Relaxed point defects in BiAlO3 (R3c)

Each is one defect in a periodic cell, named by the atoms that it adds and removes. Nearby atoms may have rearranged, and its site needn't be the most stable one. Unless it was free, the lattice is the bulk crystal's, which may come from another functional.

One interstitial Na atom (Al16Bi16NaO48, charge +1), loosely relaxed in r2SCAN:
81
Lattice="-5.3726 -9.3057 0 -10.7453 0 0 -5.3726 -3.1019 -8.9046" pbc="T T T"
Bi -16.092 -12.317 -8.846
Al -18.813 -10.864 -8.122
Al -13.395 -10.84 -8.123
Al -16.126 -6.199 -8.104
Al -10.763 -6.192 -8.014
O -12.095 -11.76 -7.182
O -18.537 -9.233 -7.193
O -13.235 -9.241 -7.169
O -12.298 -6.809 -7.175
O -15.875 -4.573 -7.164
O -14.89 -11.486 -7.127
O -9.524 -11.437 -7.12
O -9.507 -7.221 -7.124
O -6.934 -6.726 -7.118
O -12.128 -2.497 -7.139
O -14.983 -7.177 -6.988
O -10.573 -4.618 -7.034
Bi -16.147 -9.433 -6.769
Bi -10.704 -9.345 -6.685
Bi -8.099 -4.664 -6.688
Bi -13.432 -4.644 -6.654
Al -5.367 -3.065 -5.965
Al -13.359 -7.803 -5.949
Al -8.093 -7.737 -5.896
Al -10.765 -3.129 -5.818
O -17.323 -8.398 -4.979
O -6.821 -3.899 -5.038
O -16.338 -10.793 -4.94
O -10.927 -10.82 -4.891
O -9.303 -8.784 -4.943
O -14.745 -8.649 -4.902
O -11.906 -8.375 -4.939
O -13.583 -6.187 -4.943
O -8.349 -6.134 -4.918
O -12.082 -4.035 -4.858
O -14.653 -3.729 -4.914
Bi -15.883 -6.741 -4.819
O -9.323 -3.695 -4.819
Bi -10.783 -6.205 -4.436
Bi -7.963 -1.747 -4.442
Bi -13.43 -1.605 -4.423
Al -10.735 -9.248 -3.684
Na -5.474 -4.458 -3.665
Al -16.09 -9.434 -3.616
Al -13.428 -4.657 -3.601
Al -8.134 -4.708 -3.632
O -6.855 -9.967 -2.708
O -15.918 -7.797 -2.707
O -10.499 -7.676 -2.732
O -12.143 -5.646 -2.667
O -7.8 -3.089 -2.672
O -9.447 -1.064 -2.684
O -9.43 -10.19 -2.65
O -12.139 -10.012 -2.646
O -6.888 -5.657 -2.614
O -14.761 -5.47 -2.614
O -9.601 -5.238 -2.643
O -13.283 -3.05 -2.627
Bi -8.004 -7.722 -2.237
Bi -13.52 -7.616 -2.226
Bi -10.72 -3.141 -2.189
Bi -5.375 -2.572 -2.012
Al -5.376 -6.156 -1.482
Al -10.743 -6.207 -1.422
Al -8.126 -1.505 -1.393
Al -2.608 -1.504 -1.387
O -13.712 -9.237 -0.454
O -8.179 -9.212 -0.46
O -11.998 -7.226 -0.462
O -6.629 -7.115 -0.472
O -9.257 -6.842 -0.472
O -5.614 -4.54 -0.456
O -9.312 -2.612 -0.451
O -14.629 -6.798 -0.435
O -11.038 -4.62 -0.414
O -11.898 -2.134 -0.444
O -3.949 -2.392 -0.344
O -6.615 -2.055 -0.349
Bi -7.899 -4.719 -0.112
Bi -5.39 -9.283 -0.022
Bi -2.709 -4.646 -0.013

One interstitial Na atom (Al16Bi16NaO48, charge -1), relaxed in r2SCAN:
81
Lattice="-5.3726 -9.3057 0 -10.7453 0 0 -5.3726 -3.1019 -8.9046" pbc="T T T"
Al -18.76 -10.911 -8.101
Al -13.417 -10.866 -8.138
Al -16.115 -6.203 -8.105
Al -10.8 -6.201 -7.977
O -20.283 -11.542 -7.228
O -14.902 -11.501 -7.173
O -14.854 -7.223 -7.15
O -9.453 -7.219 -7.163
O -6.771 -2.595 -7.191
O -13.164 -9.284 -7.143
O -12.273 -6.825 -7.103
O -6.844 -6.78 -7.084
O -15.876 -4.637 -7.127
O -12.151 -2.607 -7.139
O -10.561 -4.665 -6.997
O -18.582 -9.414 -6.94
Bi -16.226 -9.289 -6.741
Bi -10.77 -9.274 -6.73
Bi -8.065 -4.678 -6.726
Bi -13.421 -4.649 -6.72
Al -5.357 -3.117 -5.982
Al -13.436 -7.739 -5.906
Al -8.074 -7.748 -5.884
Al -10.778 -3.129 -5.913
O -10.795 -10.767 -5.052
O -16.221 -10.779 -4.973
O -13.631 -6.141 -4.969
O -14.702 -8.704 -4.919
O -9.331 -8.654 -4.856
O -11.927 -8.358 -4.939
O -17.293 -8.328 -4.921
O -8.301 -6.123 -4.933
O -12.004 -4.095 -4.892
O -6.625 -4.094 -4.919
O -14.625 -3.708 -4.922
O -9.268 -3.679 -4.912
Bi -13.838 -10.765 -4.603
Bi -8.243 -10.837 -4.478
Bi -10.726 -6.211 -4.467
Bi -5.402 -6.171 -4.497
Al -10.779 -9.256 -3.673
Al -13.35 -4.694 -3.739
Al -8.073 -4.64 -3.659
Al -16.211 -9.252 -3.649
Na -6.205 -2.53 -3.463
O -14.837 -5.487 -2.799
O -14.912 -10.257 -2.738
O -12.277 -9.909 -2.73
O -6.914 -9.887 -2.731
O -15.918 -7.748 -2.651
O -10.547 -7.71 -2.658
O -6.768 -5.654 -2.704
O -12.147 -5.646 -2.675
O -9.564 -5.309 -2.738
O -13.213 -3.047 -2.71
O -4.118 -0.962 -2.717
O -8.074 -3.09 -2.623
Bi -8.108 -7.724 -2.266
Bi -13.418 -7.776 -2.237
Bi -10.597 -3.105 -2.229
Bi -4.586 -3.544 -1.79
Al -5.418 -6.335 -1.412
Al -10.74 -6.214 -1.426
Al -7.975 -1.582 -1.43
Al -2.595 -1.437 -1.429
O -13.633 -9.248 -0.521
O -8.266 -9.152 -0.548
O -6.63 -7.265 -0.456
O -14.593 -6.795 -0.456
O -9.205 -6.748 -0.482
O -10.85 -4.56 -0.511
O -11.922 -2.13 -0.465
O -12.005 -7.176 -0.436
O -9.337 -2.445 -0.434
O -5.724 -4.791 -0.284
O -6.575 -2.155 -0.328
O -3.918 -2.105 -0.184
Bi -13.337 -4.817 -0.051
Bi -10.704 -0.047 -0.051
Bi -8.063 -4.649 -0.039
Bi -5.296 -0.197 -0.049

One interstitial Na atom (Al16Bi16NaO48, atomic moments summing to 0.8 μB), loosely relaxed in r2SCAN:
81
Lattice="-5.3726 -9.3057 0 -10.7453 0 0 -5.3726 -3.1019 -8.9046" pbc="T T T"
Al -18.777 -10.908 -8.12
Al -13.415 -10.864 -8.123
Al -16.11 -6.2 -8.117
Al -10.76 -6.203 -7.998
O -20.253 -11.563 -7.205
O -14.853 -7.259 -7.182
O -6.757 -2.602 -7.194
O -14.872 -11.476 -7.119
O -18.604 -9.327 -7.07
O -13.138 -9.287 -7.114
O -9.466 -7.193 -7.086
O -12.275 -6.802 -7.135
O -6.857 -6.828 -7.145
O -15.859 -4.656 -7.119
O -10.557 -4.618 -7.072
O -12.125 -2.55 -7.15
Bi -10.752 -9.268 -6.725
Bi -16.195 -9.249 -6.749
Bi -8.051 -4.657 -6.689
Bi -13.44 -4.642 -6.705
Al -5.34 -3.124 -5.983
Al -13.419 -7.733 -5.912
Al -8.073 -7.736 -5.858
Al -10.789 -3.129 -5.912
O -10.764 -10.755 -5.067
O -13.653 -6.135 -4.98
O -16.196 -10.791 -4.946
O -14.704 -8.688 -4.933
O -17.292 -8.363 -4.949
O -11.895 -8.324 -4.943
O -8.239 -6.133 -4.9
O -12.02 -4.09 -4.9
O -6.632 -4.087 -4.936
O -14.637 -3.713 -4.89
O -9.284 -3.726 -4.924
O -9.289 -8.691 -4.835
Bi -13.919 -10.759 -4.659
Bi -8.263 -10.834 -4.462
Bi -10.723 -6.2 -4.457
Bi -5.392 -6.188 -4.451
Al -10.773 -9.251 -3.662
Al -13.359 -4.696 -3.709
Al -16.238 -9.262 -3.635
Al -8.07 -4.658 -3.635
Na -6.335 -2.472 -3.572
O -14.92 -10.249 -2.719
O -12.268 -9.888 -2.726
O -6.942 -9.905 -2.726
O -15.956 -7.735 -2.673
O -12.132 -5.678 -2.72
O -6.748 -5.606 -2.665
O -14.836 -5.451 -2.736
O -9.557 -5.307 -2.702
O -4.147 -1.021 -2.706
O -10.519 -7.718 -2.649
O -13.272 -3.095 -2.635
O -8.096 -3.097 -2.623
Bi -13.415 -7.791 -2.24
Bi -8.104 -7.723 -2.235
Bi -10.582 -3.109 -2.228
Bi -4.729 -3.448 -1.906
Al -5.387 -6.317 -1.401
Al -10.743 -6.214 -1.432
Al -7.969 -1.585 -1.448
Al -2.589 -1.482 -1.403
O -13.597 -9.277 -0.509
O -8.292 -9.188 -0.523
O -12.026 -7.152 -0.451
O -14.613 -6.86 -0.451
O -9.224 -6.752 -0.451
O -10.95 -4.581 -0.498
O -11.875 -2.103 -0.46
O -6.636 -7.241 -0.449
O -9.306 -2.51 -0.431
O -6.519 -2.177 -0.409
O -5.591 -4.732 -0.307
O -3.869 -2.308 -0.236
Bi -13.343 -4.785 0
Bi -8.036 -4.641 -0.036
Bi -5.355 -0.153 -0.029
Bi -10.703 -0.022 -0.043
